Relaxed surfaces of Fe5Ge (P-3m1)

Miller indices refer to the conventional cell with roughly a = 4.0 Å, c = 5.0 Å. A slab's termination, or an adsorbate's site, needn't be the most stable one. Unless it was free, the lattice is the bulk crystal's, which may come from another functional.

A (01-12) slab (25 Fe and 5 Ge atoms, net moment 60.3 μB), relaxed in RPBE:
30
Lattice="4.0919 0 0 0 8.7016 0 0 0 22.4648" pbc="T T F"
Ge 0 1.476 6.97
Fe 2.046 2.906 7.12
Fe 2.046 5.857 7.105
Fe 2.046 0 7.196
Fe 0 4.328 7.22
Fe 0 7.307 7.152
Fe 0 5.839 9.121
Fe 0 0.025 9.153
Fe 2.046 1.463 9.197
Fe 0 2.85 9.208
Ge 2.046 4.347 9.182
Fe 2.046 7.259 9.183
Fe 2.046 0.012 11.203
Fe 0 1.424 11.246
Fe 2.046 2.886 11.232
Fe 0 4.348 11.219
Ge 0 7.237 11.232
Fe 2.046 5.76 11.262
Ge 2.046 1.425 13.283
Fe 0 2.923 13.257
Fe 2.046 4.31 13.268
Fe 0 5.747 13.312
Fe 2.046 7.216 13.281
Fe 0 8.635 13.344
Fe 0 1.445 15.244
Fe 2.046 2.866 15.345
Fe 2.046 5.773 15.269
Fe 0 7.167 15.313
Fe 2.046 8.617 15.359
Ge 0 4.297 15.495

A (01-12) slab with C added as an adsorbate (1 C, 50 Fe and 10 Ge atoms, net moment 118.3 μB), relaxed in RPBE with the first 36 atoms held:
61
Lattice="8.1839 0 0 0 8.7016 0 0 0 22.4648" pbc="T T F"
Ge 0 1.476 5.72
Ge 4.092 1.476 5.72
Fe 2.046 0 5.946
Fe 6.138 0 5.946
Fe 2.046 2.906 5.87
Fe 6.138 2.906 5.87
Fe 2.046 5.857 5.855
Fe 6.138 5.857 5.855
Fe 0 7.307 5.902
Fe 4.092 7.307 5.902
Fe 0 4.328 5.97
Fe 4.092 4.328 5.97
Fe 0 0.025 7.903
Fe 4.092 0.025 7.903
Fe 2.046 1.463 7.947
Fe 6.138 1.463 7.947
Ge 2.046 4.347 7.932
Ge 6.138 4.347 7.932
Fe 0 5.839 7.871
Fe 4.092 5.839 7.871
Fe 2.046 7.259 7.933
Fe 6.138 7.259 7.933
Fe 0 2.85 7.958
Fe 4.092 2.85 7.958
Fe 2.046 0.012 9.953
Fe 6.138 0.012 9.953
Fe 0 1.424 9.996
Fe 4.092 1.424 9.996
Fe 2.046 2.886 9.982
Fe 6.138 2.886 9.982
Fe 0 4.348 9.969
Fe 4.092 4.348 9.969
Fe 2.046 5.76 10.012
Fe 6.138 5.76 10.012
Ge 0 7.237 9.982
Ge 4.092 7.237 9.982
Ge 2.067 1.437 12.028
Ge 6.135 1.435 12.028
Fe 0.01 2.943 12.01
Fe 4.102 2.921 12.015
Fe 2.068 4.316 11.995
Fe 6.137 4.314 11.995
Fe 0.01 5.718 12.027
Fe 2.058 7.202 12.03
Fe 6.148 7.203 12.03
Fe 4.102 5.762 12.071
Fe 4.103 8.624 12.109
Fe 0.013 8.643 12.23
Fe 4.105 1.424 14.022
Fe 2.108 5.733 14.016
Fe 6.108 5.735 14.015
Fe 0.013 1.761 14.085
Fe 2.09 2.929 14.066
Fe 6.121 2.93 14.065
Fe 0.016 6.885 14.068
Fe 4.107 7.223 14.104
Fe 1.974 8.621 14.08
Fe 6.239 8.62 14.079
Ge 0.015 4.326 14.307
Ge 4.109 4.307 14.263
C 0.013 8.676 14.41

A (01-12) slab with C added as an adsorbate (1 C, 50 Fe and 10 Ge atoms, net moment 118.4 μB), relaxed in RPBE with the first 36 atoms held:
61
Lattice="8.1839 0 0 0 8.7016 0 0 0 22.4648" pbc="T T F"
Ge 0 1.476 5.72
Ge 4.092 1.476 5.72
Fe 2.046 0 5.946
Fe 6.138 0 5.946
Fe 2.046 2.906 5.87
Fe 6.138 2.906 5.87
Fe 2.046 5.857 5.855
Fe 6.138 5.857 5.855
Fe 0 7.307 5.902
Fe 4.092 7.307 5.902
Fe 0 4.328 5.97
Fe 4.092 4.328 5.97
Fe 0 0.025 7.903
Fe 4.092 0.025 7.903
Fe 2.046 1.463 7.947
Fe 6.138 1.463 7.947
Ge 2.046 4.347 7.932
Ge 6.138 4.347 7.932
Fe 0 5.839 7.871
Fe 4.092 5.839 7.871
Fe 2.046 7.259 7.933
Fe 6.138 7.259 7.933
Fe 0 2.85 7.958
Fe 4.092 2.85 7.958
Fe 2.046 0.012 9.953
Fe 6.138 0.012 9.953
Fe 0 1.424 9.996
Fe 4.092 1.424 9.996
Fe 2.046 2.886 9.982
Fe 6.138 2.886 9.982
Fe 0 4.348 9.969
Fe 4.092 4.348 9.969
Fe 2.046 5.76 10.012
Fe 6.138 5.76 10.012
Ge 0 7.237 9.982
Ge 4.092 7.237 9.982
Ge 2.046 1.44 11.991
Ge 6.138 1.434 12.011
Fe 0.016 2.921 12.05
Fe 4.076 2.921 12.05
Fe 2.046 4.334 11.974
Fe 6.138 4.29 12.024
Fe 2.046 7.192 11.991
Fe 6.138 7.226 12.027
Fe 4.103 5.748 12.06
Fe 8.173 5.748 12.06
Fe 0.016 8.643 12.14
Fe 4.076 8.643 12.14
Fe 2.046 5.783 13.992
Fe 6.138 5.762 14.01
Fe 0.128 1.458 14.083
Fe 3.964 1.458 14.083
Fe 6.138 2.813 14.093
Fe 2.046 3.15 14.106
Fe 4.135 7.148 14.079
Fe 8.14 7.148 14.079
Fe 2.046 8.426 14.063
Fe 6.138 8.693 14.077
Ge 4.144 4.342 14.291
Ge 8.132 4.342 14.291
C 2.046 1.431 14.701

A (01-12) slab with O added as an adsorbate (50 Fe, 10 Ge and 1 O atoms, net moment 120.5 μB), relaxed in RPBE with the first 36 atoms held:
61
Lattice="8.1839 0 0 0 8.7016 0 0 0 22.4648" pbc="T T F"
Ge 0 1.476 5.72
Ge 4.092 1.476 5.72
Fe 2.046 0 5.946
Fe 6.138 0 5.946
Fe 2.046 2.906 5.87
Fe 6.138 2.906 5.87
Fe 2.046 5.857 5.855
Fe 6.138 5.857 5.855
Fe 0 7.307 5.902
Fe 4.092 7.307 5.902
Fe 0 4.328 5.97
Fe 4.092 4.328 5.97
Fe 0 0.025 7.903
Fe 4.092 0.025 7.903
Fe 2.046 1.463 7.947
Fe 6.138 1.463 7.947
Ge 2.046 4.347 7.932
Ge 6.138 4.347 7.932
Fe 0 5.839 7.871
Fe 4.092 5.839 7.871
Fe 2.046 7.259 7.933
Fe 6.138 7.259 7.933
Fe 0 2.85 7.958
Fe 4.092 2.85 7.958
Fe 2.046 0.012 9.953
Fe 6.138 0.012 9.953
Fe 0 1.424 9.996
Fe 4.092 1.424 9.996
Fe 2.046 2.886 9.982
Fe 6.138 2.886 9.982
Fe 0 4.348 9.969
Fe 4.092 4.348 9.969
Fe 2.046 5.76 10.012
Fe 6.138 5.76 10.012
Ge 0 7.237 9.982
Ge 4.092 7.237 9.982
Ge 2.044 1.41 12.042
Ge 6.14 1.41 12.042
Fe 0 2.917 12.006
Fe 4.092 2.918 12.007
Fe 2.047 4.312 12.006
Fe 6.137 4.312 12.006
Fe 0 5.734 12.042
Fe 2.038 7.221 12.045
Fe 6.146 7.221 12.045
Fe 4.092 5.759 12.064
Fe 0 8.638 12.073
Fe 4.092 8.623 12.114
Fe 4.092 1.418 13.996
Fe 0 1.503 14.039
Fe 2.062 5.753 14.007
Fe 6.122 5.753 14.007
Fe 2.055 2.887 14.065
Fe 6.128 2.887 14.065
Fe 0 7.092 14.074
Fe 4.092 7.196 14.085
Ge 0 4.3 14.221
Ge 4.092 4.298 14.243
Fe 2.003 8.62 14.202
Fe 6.181 8.62 14.202
O 0 8.658 15.131

A (01-12) slab with O added as an adsorbate (50 Fe, 10 Ge and 1 O atoms, net moment 120.4 μB), relaxed in RPBE with the first 36 atoms held:
61
Lattice="8.1839 0 0 0 8.7016 0 0 0 22.4648" pbc="T T F"
Ge 0 1.476 5.72
Ge 4.092 1.476 5.72
Fe 2.046 0 5.946
Fe 6.138 0 5.946
Fe 2.046 2.906 5.87
Fe 6.138 2.906 5.87
Fe 2.046 5.857 5.855
Fe 6.138 5.857 5.855
Fe 0 7.307 5.902
Fe 4.092 7.307 5.902
Fe 0 4.328 5.97
Fe 4.092 4.328 5.97
Fe 0 0.025 7.903
Fe 4.092 0.025 7.903
Fe 2.046 1.463 7.947
Fe 6.138 1.463 7.947
Ge 2.046 4.347 7.932
Ge 6.138 4.347 7.932
Fe 0 5.839 7.871
Fe 4.092 5.839 7.871
Fe 2.046 7.259 7.933
Fe 6.138 7.259 7.933
Fe 0 2.85 7.958
Fe 4.092 2.85 7.958
Fe 2.046 0.012 9.953
Fe 6.138 0.012 9.953
Fe 0 1.424 9.996
Fe 4.092 1.424 9.996
Fe 2.046 2.886 9.982
Fe 6.138 2.886 9.982
Fe 0 4.348 9.969
Fe 4.092 4.348 9.969
Fe 2.046 5.76 10.012
Fe 6.138 5.76 10.012
Ge 0 7.237 9.982
Ge 4.092 7.237 9.982
Ge 2.059 1.408 12.036
Ge 6.151 1.427 12.025
Fe 0.012 2.905 12.029
Fe 4.105 2.928 12.004
Fe 2.053 4.317 11.993
Fe 6.158 4.313 12.015
Fe 2.062 7.225 12.038
Fe 6.163 7.216 12.034
Fe 0.012 5.751 12.067
Fe 4.108 5.751 12.056
Fe 0.01 8.641 12.089
Fe 4.105 8.627 12.106
Fe 4.145 1.445 13.989
Fe 2.113 2.91 14.031
Fe 2.101 5.743 13.985
Fe 6.203 5.767 14.018
Fe 0.067 1.461 14.089
Fe 6.201 2.87 14.08
Fe 0.052 7.17 14.111
Fe 4.152 7.161 14.066
Fe 6.146 8.623 14.114
Ge 0.049 4.295 14.241
Ge 4.172 4.309 14.246
Fe 2.127 8.627 14.198
O 0.461 8.671 15.207

A (01-12) slab with O added as an adsorbate (50 Fe, 10 Ge and 1 O atoms, net moment 120.5 μB), relaxed in RPBE with the first 36 atoms held:
61
Lattice="8.1839 0 0 0 8.7016 0 0 0 22.4648" pbc="T T F"
Ge 0 1.476 5.72
Ge 4.092 1.476 5.72
Fe 2.046 0 5.946
Fe 6.138 0 5.946
Fe 2.046 2.906 5.87
Fe 6.138 2.906 5.87
Fe 2.046 5.857 5.855
Fe 6.138 5.857 5.855
Fe 0 7.307 5.902
Fe 4.092 7.307 5.902
Fe 0 4.328 5.97
Fe 4.092 4.328 5.97
Fe 0 0.025 7.903
Fe 4.092 0.025 7.903
Fe 2.046 1.463 7.947
Fe 6.138 1.463 7.947
Ge 2.046 4.347 7.932
Ge 6.138 4.347 7.932
Fe 0 5.839 7.871
Fe 4.092 5.839 7.871
Fe 2.046 7.259 7.933
Fe 6.138 7.259 7.933
Fe 0 2.85 7.958
Fe 4.092 2.85 7.958
Fe 2.046 0.012 9.953
Fe 6.138 0.012 9.953
Fe 0 1.424 9.996
Fe 4.092 1.424 9.996
Fe 2.046 2.886 9.982
Fe 6.138 2.886 9.982
Fe 0 4.348 9.969
Fe 4.092 4.348 9.969
Fe 2.046 5.76 10.012
Fe 6.138 5.76 10.012
Ge 0 7.237 9.982
Ge 4.092 7.237 9.982
Ge 2.046 1.446 11.995
Ge 6.138 1.424 12.029
Fe 0.005 2.912 12.032
Fe 4.087 2.912 12.032
Fe 2.046 4.318 12.003
Fe 6.138 4.299 12.017
Fe 2.046 7.206 12.016
Fe 6.138 7.226 12.025
Fe 4.096 5.749 12.052
Fe 8.179 5.749 12.052
Fe 0.012 8.648 12.131
Fe 4.08 8.648 12.131
Fe 2.046 5.77 13.997
Fe 6.138 5.768 14.009
Fe 0.055 1.455 14.097
Fe 4.037 1.455 14.097
Fe 6.138 2.838 14.083
Fe 2.046 3.025 14.123
Fe 4.118 7.147 14.063
Fe 8.157 7.147 14.063
Fe 2.046 8.498 14.101
Fe 6.138 8.652 14.093
Ge 4.126 4.334 14.249
Ge 8.15 4.334 14.249
O 2.046 1.395 15.105

A (01-12) slab (50 Fe and 10 Ge atoms, net moment 120.7 μB), relaxed in RPBE with the first 36 atoms held:
60
Lattice="8.1839 0 0 0 8.7016 0 0 0 22.4648" pbc="T T F"
Ge 0 1.476 5.72
Ge 4.092 1.476 5.72
Fe 2.046 0 5.946
Fe 6.138 0 5.946
Fe 2.046 2.906 5.87
Fe 6.138 2.906 5.87
Fe 2.046 5.857 5.855
Fe 6.138 5.857 5.855
Fe 0 7.307 5.902
Fe 4.092 7.307 5.902
Fe 0 4.328 5.97
Fe 4.092 4.328 5.97
Fe 0 0.025 7.903
Fe 4.092 0.025 7.903
Fe 2.046 1.463 7.947
Fe 6.138 1.463 7.947
Ge 2.046 4.347 7.932
Ge 6.138 4.347 7.932
Fe 0 5.839 7.871
Fe 4.092 5.839 7.871
Fe 2.046 7.259 7.933
Fe 6.138 7.259 7.933
Fe 0 2.85 7.958
Fe 4.092 2.85 7.958
Fe 2.046 0.012 9.953
Fe 6.138 0.012 9.953
Fe 0 1.424 9.996
Fe 4.092 1.424 9.996
Fe 2.046 2.886 9.982
Fe 6.138 2.886 9.982
Fe 0 4.348 9.969
Fe 4.092 4.348 9.969
Fe 2.046 5.76 10.012
Fe 6.138 5.76 10.012
Ge 0 7.237 9.982
Ge 4.092 7.237 9.982
Ge 2.053 1.426 12.035
Ge 6.145 1.427 12.035
Fe 0.006 2.924 12.006
Fe 4.098 2.925 12.005
Fe 2.052 4.309 12.015
Fe 6.144 4.309 12.016
Fe 2.055 7.215 12.032
Fe 6.146 7.214 12.031
Fe 0.007 5.747 12.061
Fe 4.099 5.746 12.06
Fe 0.008 8.633 12.097
Fe 4.1 8.633 12.097
Fe 0.016 1.449 13.998
Fe 4.107 1.445 13.996
Fe 2.06 5.771 14.016
Fe 6.155 5.77 14.016
Fe 2.064 2.871 14.095
Fe 6.153 2.869 14.097
Fe 0.015 7.166 14.067
Fe 4.108 7.163 14.064
Fe 2.062 8.616 14.109
Fe 6.153 8.617 14.108
Ge 4.108 4.3 14.25
Ge 0.016 4.296 14.25
